Relaxed point defects in CaSO4 (P6222)

Each is one defect in a periodic cell, named by the atoms that it adds and removes. Nearby atoms may have rearranged, and its site needn't be the most stable one. Unless it was free, the lattice is the bulk crystal's, which may come from another functional.

S in place of one O atom (Ca18O71S19, charge +2), loosely relaxed in r2SCAN:
108
Lattice="10.4807 6.051 0 0 12.1021 0 0 0 12.56" pbc="T T T"
Ca 7.042 6.002 0.014
O 2.114 1.293 0.093
O 1.483 3.74 0.132
O 5.481 4.117 0.142
O 2.138 10.203 0.096
O 1.472 7.934 0.154
O 9.034 10.234 0.165
O 4.989 13.907 0.166
O 8.479 7.942 0.256
S 1.775 9.095 1.007
S 5.199 15.083 1.036
S 8.737 9.126 1.098
S 1.587 12.959 1.651
O 3.996 3.248 1.855
O 2.885 8.783 1.934
O 0.626 9.46 1.858
O 7.579 9.454 1.944
O 9.873 8.884 2.016
O 4.14 11.462 2.033
O 6.303 14.84 1.98
Ca 5.249 9.006 2.114
Ca 8.719 15.222 2.09
O 0.715 5.509 2.151
O 7.835 5.261 2.277
O 6.136 6.884 2.273
Ca 1.757 3.567 2.438
O 9.392 13.038 2.371
S 3.248 12.199 2.908
S 6.995 6.086 3.164
S 10.331 12.244 3.153
O 2.339 11.417 3.735
O 3.951 13.162 3.735
O 7.839 6.916 4.036
O 0.718 6.979 4.04
O 9.632 11.285 4.015
O 6.156 5.267 4.059
Ca 5.285 3.105 4.217
Ca 1.702 9.086 4.157
Ca 8.728 9.103 4.236
O 4.084 8.883 4.326
O 6.378 9.425 4.293
O 9.855 15.524 4.331
O 0.689 2.826 4.418
O 7.596 14.842 4.369
O 2.942 3.535 4.489
S 5.245 9.164 5.2
S 8.741 15.18 5.235
S 1.802 3.128 5.34
O 4.995 10.337 6.046
O 5.518 8.026 6.097
O 9.063 14.036 6.113
O 8.445 16.309 6.13
O 2.105 1.943 6.153
O 1.477 4.217 6.264
Ca 0.006 6.102 6.318
Ca 7.006 6.088 6.314
Ca 3.493 12.128 6.293
O 1.497 7.967 6.398
O 2.066 10.258 6.381
O 4.94 14.007 6.402
O 5.524 4.19 6.479
O 8.501 7.95 6.493
O 9.1 10.229 6.496
S 1.785 9.113 7.279
S 5.256 15.122 7.328
S 8.794 9.09 7.38
O 2.926 8.81 8.16
O 0.652 9.426 8.168
O 6.402 14.771 8.179
O 4.131 3.302 8.253
O 9.926 8.765 8.281
Ca 5.286 9.051 8.344
O 7.657 9.411 8.26
Ca 1.783 2.995 8.363
O 4.398 11.272 8.396
Ca 8.78 15.122 8.357
O 7.862 5.204 8.543
O 6.2 6.874 8.548
O 2.724 12.927 8.503
O 0.999 5.202 8.622
O 9.727 12.853 8.565
S 3.603 12.081 9.323
S 7.025 6.024 9.432
S 0.099 6.001 9.463
O 2.789 11.254 10.231
O 4.508 12.875 10.182
O 6.158 5.203 10.296
O 7.874 6.822 10.338
O 9.761 11.18 10.335
O 0.881 6.858 10.374
Ca 1.765 9.065 10.427
Ca 5.336 15.107 10.448
Ca 8.719 9.023 10.509
O 4.103 8.728 10.63
O 6.396 9.239 10.614
O 7.643 14.809 10.598
O 9.911 15.439 10.638
O 2.846 2.869 10.896
O 0.543 2.276 10.99
S 5.275 8.889 11.498
S 8.763 15.131 11.501
S 1.696 2.678 11.745
Ca 3.898 11.862 12.244
O 5.505 7.694 12.303
O 9.016 13.991 12.4
O 8.459 16.273 12.381
O 5.095 9.995 12.476
Ca 10.401 12.171 12.534

S in place of one O atom (Ca18O71S19, charge -2), loosely relaxed in r2SCAN:
108
Lattice="10.4807 6.051 0 0 12.1021 0 0 0 12.56" pbc="T T T"
Ca 6.968 6.043 0.027
O 8.95 10.219 0.119
Ca 10.445 12.028 0.057
O 5.437 4.202 0.161
O 8.37 7.95 0.185
O 4.946 13.988 0.175
O 1.729 7.431 0.329
Ca 3.106 11.88 0.255
S 1.782 8.741 0.971
S 8.639 9.113 1.05
S 5.203 3.033 1.051
O 0.587 9.003 1.773
O 2.92 8.835 1.906
O 7.485 9.466 1.885
O 6.384 14.898 1.902
O 4.07 3.303 1.956
O 9.741 8.844 1.973
Ca 5.201 9.168 2.143
S 1.074 12.105 2.078
Ca 8.769 15.154 2.061
Ca 1.638 2.649 2.167
O 7.757 5.243 2.243
O 4.486 11.379 2.206
O 9.504 12.83 2.233
O 0.716 5.122 2.291
O 6.114 6.93 2.273
S 6.949 6.083 3.14
S 10.374 12.047 3.144
S 4.046 12.438 3.222
Ca 1.706 10.026 3.764
O 6.099 5.274 4.036
O 0.717 6.845 4.003
O 7.812 6.883 4.029
O 5.281 12.867 3.984
O 9.514 11.25 4.06
Ca 8.706 9.074 4.196
Ca 5.291 15.145 4.176
O 3.267 11.645 4.286
O 7.66 14.906 4.316
O 9.922 15.55 4.324
O 2.882 3.107 4.398
O 4.061 8.896 4.375
O 6.371 9.397 4.411
O 0.556 2.695 4.468
S 8.794 15.218 5.2
S 1.733 2.953 5.308
S 5.205 9.096 5.265
O 1.547 4.168 6.13
O 5.452 7.891 6.093
O 9.076 14.071 6.086
O 8.482 16.347 6.103
Ca 0.022 6.07 6.194
O 4.999 10.191 6.239
O 1.956 1.844 6.259
Ca 6.97 6.08 6.26
O 1.999 10.205 6.284
O 5.535 4.207 6.464
O 1.465 7.871 6.481
O 8.414 7.953 6.47
O 9.048 10.224 6.494
Ca 3.575 12.096 6.453
O 4.899 14.041 6.49
S 1.735 9.091 7.213
S 5.229 3.077 7.359
S 8.735 9.082 7.362
O 2.887 8.881 8.126
O 0.606 9.459 8.112
O 9.862 8.73 8.244
O 6.373 14.842 8.223
O 4.114 3.421 8.258
O 7.605 9.406 8.253
Ca 8.743 15.141 8.326
Ca 1.748 3.036 8.412
Ca 5.239 9.066 8.384
O 0.813 5.231 8.514
O 7.848 5.238 8.529
O 6.148 6.867 8.538
O 9.595 12.922 8.506
O 4.359 11.277 8.633
O 2.67 12.926 8.619
S 7.001 6.048 9.421
S 10.451 12.111 9.393
S 3.523 12.118 9.519
O 6.167 5.215 10.303
O 0.812 6.901 10.259
O 7.837 6.877 10.304
Ca 1.746 9.074 10.277
O 9.621 11.284 10.29
O 2.671 11.292 10.392
O 4.373 12.955 10.355
Ca 5.222 3.024 10.534
O 4.098 8.694 10.546
Ca 8.727 9.075 10.501
O 9.844 15.491 10.54
O 0.63 2.681 10.634
O 2.865 3.432 10.6
O 7.602 14.761 10.608
O 6.346 9.391 10.657
S 1.766 3.045 11.514
S 5.183 9.028 11.497
S 8.748 15.126 11.461
O 9.122 13.998 12.329
O 2.147 1.914 12.359
O 1.419 4.155 12.403
O 5.477 7.87 12.354
O 4.822 10.142 12.382
O 8.419 16.25 12.354
O 1.936 9.755 12.467

S in place of one O atom (Ca18O71S19, charge +1, atomic moments summing to 0.7 μB), loosely relaxed in r2SCAN:
108
Lattice="10.4807 6.051 0 0 12.1021 0 0 0 12.56" pbc="T T T"
Ca 6.994 6.03 0
O 2.08 10.171 0.112
O 5.011 13.911 0.15
O 5.501 4.124 0.178
O 1.481 7.89 0.184
O 8.5 7.898 0.195
O 9.038 10.195 0.156
S 1.78 9.054 1.032
S 5.242 15.061 1.041
S 8.778 9.058 1.059
O 4.065 3.204 1.908
O 2.921 8.769 1.926
O 9.931 8.783 1.942
O 0.651 9.397 1.919
O 7.641 9.366 1.948
O 6.366 14.799 1.957
Ca 5.281 9.045 2.073
O 4.254 11.391 2.144
Ca 8.734 15.207 2.086
Ca 1.754 3.422 2.199
O 0.695 5.399 2.197
S 1.719 12.688 2.237
O 7.82 5.253 2.257
O 6.127 6.883 2.26
O 9.451 13.027 2.349
S 6.979 6.074 3.147
S 3.438 12.04 3.16
S 10.326 12.187 3.162
O 4.178 13.031 3.917
O 6.14 5.252 4.037
O 7.827 6.895 4.024
O 9.546 11.289 4.018
O 0.724 6.9 4.065
O 2.751 11.148 4.103
Ca 5.281 3.075 4.199
Ca 1.749 8.97 4.211
Ca 8.734 9.078 4.209
O 4.121 8.734 4.338
O 6.375 9.423 4.314
O 0.642 2.859 4.367
O 2.92 3.462 4.382
O 7.626 14.87 4.353
O 9.899 15.505 4.353
S 5.254 9.09 5.214
S 8.766 15.176 5.237
S 1.785 3.111 5.265
O 2.07 1.919 6.079
O 5.578 7.968 6.112
O 4.947 10.24 6.082
O 9.054 14.023 6.11
O 8.477 16.308 6.135
O 1.511 4.213 6.2
Ca 6.998 6.055 6.301
Ca 3.49 12.103 6.343
Ca 10.458 12.112 6.317
O 5.553 4.152 6.442
O 1.489 7.908 6.447
O 8.484 7.914 6.449
O 2.048 10.202 6.445
O 4.963 13.971 6.406
O 9.063 10.2 6.46
S 1.772 9.055 7.331
S 8.77 9.053 7.34
S 5.26 15.102 7.312
O 4.124 3.305 8.202
O 2.914 8.749 8.21
O 9.902 8.735 8.231
O 0.637 9.358 8.22
O 7.633 9.367 8.222
O 6.393 14.77 8.192
Ca 1.763 3.042 8.403
Ca 5.275 9.06 8.358
Ca 8.752 15.132 8.371
O 7.824 5.211 8.546
O 6.147 6.864 8.543
O 4.358 11.278 8.476
O 2.652 12.914 8.504
O 9.628 12.914 8.543
O 0.841 5.223 8.556
S 6.986 6.037 9.431
S 3.514 12.089 9.367
S 10.468 12.091 9.432
O 4.361 12.914 10.248
O 6.137 5.217 10.316
O 0.821 6.865 10.327
O 7.83 6.857 10.319
O 2.687 11.249 10.252
O 9.626 11.26 10.311
Ca 1.762 9.04 10.455
Ca 8.762 9.039 10.478
Ca 5.273 15.121 10.452
O 4.13 8.745 10.633
O 6.403 9.366 10.617
O 7.623 14.816 10.62
O 9.892 15.461 10.634
O 0.641 2.673 10.691
O 2.908 3.33 10.669
S 5.277 9.04 11.505
S 8.753 15.14 11.51
S 1.786 2.981 11.558
O 2.127 1.801 12.395
O 5.566 7.9 12.388
O 5.006 10.182 12.407
Ca 3.592 12.022 12.351
O 9.04 14.002 12.402
O 8.448 16.281 12.395
O 1.492 4.102 12.471
Ca 10.438 12.108 12.524

S in place of one O atom (Ca18O71S19, charge -1, atomic moments summing to 0.7 μB), loosely relaxed in r2SCAN:
108
Lattice="10.4807 6.051 0 0 12.1021 0 0 0 12.56" pbc="T T T"
Ca 6.959 6.05 0.034
O 2.006 10.024 0.02
Ca 10.429 12.095 0.002
O 8.944 10.256 0.119
Ca 3.349 12.042 0.059
O 5.003 13.933 0.131
O 5.463 4.15 0.2
O 1.545 7.728 0.199
O 8.392 7.97 0.196
S 1.746 8.95 0.993
S 8.649 9.146 1.048
S 5.229 15.06 1.046
O 0.582 9.249 1.836
O 4.073 3.177 1.938
O 2.88 8.783 1.924
O 7.5 9.482 1.901
O 6.383 14.801 1.928
O 9.772 8.892 1.96
Ca 1.673 2.993 2.065
Ca 5.191 9.155 2.125
S 1.36 12.368 2.113
Ca 8.731 15.154 2.087
O 7.795 5.245 2.24
O 4.396 11.401 2.187
O 0.802 5.248 2.253
O 6.124 6.907 2.277
O 9.563 12.917 2.263
S 6.968 6.067 3.145
S 10.451 12.133 3.14
S 3.627 12.164 3.25
O 6.136 5.234 4.03
O 0.819 6.935 3.989
O 7.83 6.877 4.027
Ca 1.752 9.222 4.124
O 9.641 11.309 4.062
Ca 8.711 9.1 4.189
O 3.04 11.16 4.223
O 4.668 12.854 4.156
Ca 5.246 15.088 4.194
O 2.867 3.283 4.317
O 7.613 14.838 4.348
O 9.874 15.484 4.336
O 0.563 2.776 4.405
O 4.088 8.642 4.392
O 6.34 9.355 4.38
S 1.746 3.018 5.238
S 8.753 15.142 5.227
S 5.219 8.984 5.266
O 2.023 1.868 6.116
O 1.533 4.181 6.132
O 5.551 7.834 6.128
O 9.052 13.989 6.094
O 8.467 16.269 6.137
O 4.93 10.095 6.192
Ca 7.033 6.04 6.282
Ca 0.043 6.061 6.253
Ca 3.601 12.09 6.294
O 1.461 7.963 6.408
O 8.439 7.962 6.433
O 5.554 4.207 6.469
O 9.031 10.245 6.461
O 2.016 10.258 6.471
O 4.954 14.032 6.482
S 1.741 9.089 7.313
S 8.736 9.093 7.331
S 5.25 3.073 7.355
O 4.115 3.4 8.235
O 2.876 8.756 8.199
O 9.869 8.76 8.21
O 0.603 9.367 8.213
O 7.602 9.401 8.222
O 6.38 14.849 8.245
Ca 1.759 3.032 8.345
Ca 5.238 9.049 8.391
Ca 8.736 15.123 8.371
O 0.827 5.234 8.514
O 2.665 12.925 8.524
O 9.611 12.919 8.507
O 7.869 5.226 8.561
O 6.177 6.865 8.563
O 4.366 11.281 8.558
S 7.019 6.042 9.447
S 3.499 12.106 9.424
S 10.453 12.098 9.396
O 6.175 5.216 10.33
O 0.801 6.875 10.288
O 7.858 6.865 10.336
O 2.646 11.269 10.286
O 9.606 11.271 10.273
O 4.318 12.944 10.31
Ca 1.752 9.043 10.418
Ca 5.22 3.026 10.49
O 2.874 3.526 10.545
Ca 8.735 9.071 10.475
O 0.642 2.747 10.585
O 4.107 8.715 10.598
O 6.368 9.372 10.646
O 7.595 14.793 10.627
O 9.858 15.462 10.622
S 1.78 3.123 11.451
S 5.218 9.047 11.513
S 8.727 15.134 11.507
O 2.173 1.997 12.293
O 1.425 4.227 12.361
O 5.5 7.908 12.402
O 4.895 10.188 12.382
O 9.038 14 12.395
O 8.413 16.271 12.39
